Relaxed structures: CaI2 on HfS2

In the stack, the two sheets are strained by up to about 3% to share a cell.

The stack (Ca9Hf13I18S26), relaxed in r2SCAN+rVV10:
66
Lattice="13.2652 0 0 -6.6326 11.488 0 0 0 24.0315" pbc="T T F"
S 7.652 0.294 7.024
S 4.084 1.18 7.023
S 0.514 2.062 7.02
S 10.201 2.947 7.02
S 6.632 3.83 7.026
S 3.061 4.713 7.026
S -0.508 5.599 7.024
S 9.185 6.482 7.026
S 5.613 7.361 7.022
S 2.038 8.248 7.024
S -1.531 9.129 7.025
S -5.102 10.012 7.022
S 4.59 10.899 7.019
Hf 0 -0.001 8.429
Hf 9.693 0.885 8.433
Hf 6.122 1.767 8.441
Hf 2.552 2.651 8.438
Hf -1.019 3.536 8.433
Hf 8.674 4.419 8.44
Hf 5.102 5.302 8.442
Hf 1.531 6.187 8.442
Hf -2.04 7.069 8.443
Hf 7.653 7.952 8.439
Hf 4.08 8.837 8.435
Hf 0.509 9.721 8.442
Hf -3.061 10.603 8.439
S 2.038 0.584 9.844
S 11.737 1.474 9.835
S 6.118 9.428 9.842
S 2.551 10.313 9.85
S 8.167 2.359 9.853
S 4.591 3.237 9.858
S 1.021 4.122 9.852
S -2.546 5.007 9.853
S 7.141 5.893 9.858
S 3.568 6.776 9.856
S 0.001 7.659 9.86
S -3.572 8.541 9.859
S -1.02 11.194 9.857
I 6.94 1.443 13.454
I 11.359 1.446 13.475
I 2.524 1.455 13.464
I 0.305 5.281 13.456
I 4.734 5.276 13.451
I 9.15 5.276 13.453
I -1.898 9.106 13.45
I 2.521 9.097 13.459
I 6.952 9.103 13.466
Ca 0.31 0.169 15.26
Ca 4.733 0.169 15.257
Ca 9.151 0.168 15.259
Ca -1.902 4.002 15.258
Ca 2.521 4.003 15.257
Ca 6.943 4 15.255
Ca -4.11 7.827 15.257
Ca 0.31 7.828 15.257
Ca 4.732 7.827 15.257
I 0.31 2.723 17.055
I 4.732 2.723 17.055
I 9.153 2.723 17.055
I -1.901 6.553 17.056
I 2.521 6.552 17.055
I 6.942 6.552 17.055
I -4.112 10.382 17.055
I 0.31 10.382 17.055
I 4.732 10.381 17.055
